Relaxed crystal structures

ZnGaSiAs3 (Cm), relaxed in r2SCAN+rVV10:
{"group": "Im", "cell": {"a": 11.806, "b": 3.934, "c": 5.608, "beta": 89.97}, "sites": [["Zn", "2a", 0, 0, 0], ["Ga", "2a", 0.3333, 0, -0.0085], ["Si", "2a", 0.665, 0, -0.0203], ["As", "2a", 0.0026, 0.5, 0.2458], ["As", "2a", 0.3303, 0.5, 0.2478], ["As", "2a", 0.6652, 0.5, 0.2311]]}

ZnAlAsTe (R3m), relaxed in r2SCAN+rVV10:
{"group": "R3m", "cell": {"a": 4.129, "c": 20.505}, "sites": [["Zn", "3a", 0, 0, 0], ["As", "3a", 0, 0, 0.118], ["Al", "3a", 0, 0, 0.4857], ["Te", "3a", 0, 0, 0.6154]]}

Zn2GaAsTe2 (Imm2), relaxed in r2SCAN+rVV10:
{"group": "Imm2", "cell": {"a": 4.22, "b": 4.15, "c": 17.962}, "sites": [["Zn", "2a", 0, 0, 0], ["As", "2b", 0, 0.5, 0.5686], ["Ga", "2a", 0, 0, 0.6409], ["Te", "2b", 0, 0.5, 0.2343], ["Zn", "2a", 0, 0, 0.3246], ["Te", "2b", 0, 0.5, 0.9083]]}

CdZnSi2As4 (P2221), relaxed in r2SCAN+rVV10:
{"group": "P222_1", "cell": {"a": 5.743, "b": 10.926, "c": 5.731}, "sites": [["Cd", "2c", 0, 0.1287, 0.25], ["Zn", "2d", 0.5, 0.3795, 0.25], ["Si", "2d", 0.5, 0.8716, 0.25], ["Si", "2c", 0, 0.6221, 0.25], ["As", "2a", 0.2858, 0, 0], ["As", "2b", 0.2318, 0.5, 0], ["As", "4e", 0.2591, 0.7417, 0.4739]]}

Zn2GeSiAs4 (C2), relaxed in r2SCAN+rVV10:
{"group": "C2", "cell": {"a": 12.366, "b": 5.619, "c": 11.235, "beta": 116.99}, "sites": [["Zn", "4c", 0.1231, -0.0023, 0.6842], ["Zn", "4c", 0.1268, 0, 0.1906], ["Ge", "4c", 0.124, 0.4976, 0.936], ["Si", "4c", 0.126, 0.5004, 0.439], ["As", "2a", 0, 0.2458, 0], ["As", "2b", 0, 0.2649, 0.5], ["As", "4c", 0.9962, 0.7424, 0.7447], ["As", "4c", 0.2498, 0.246, 0.8746], ["As", "4c", 0.2501, 0.2516, 0.3818]]}
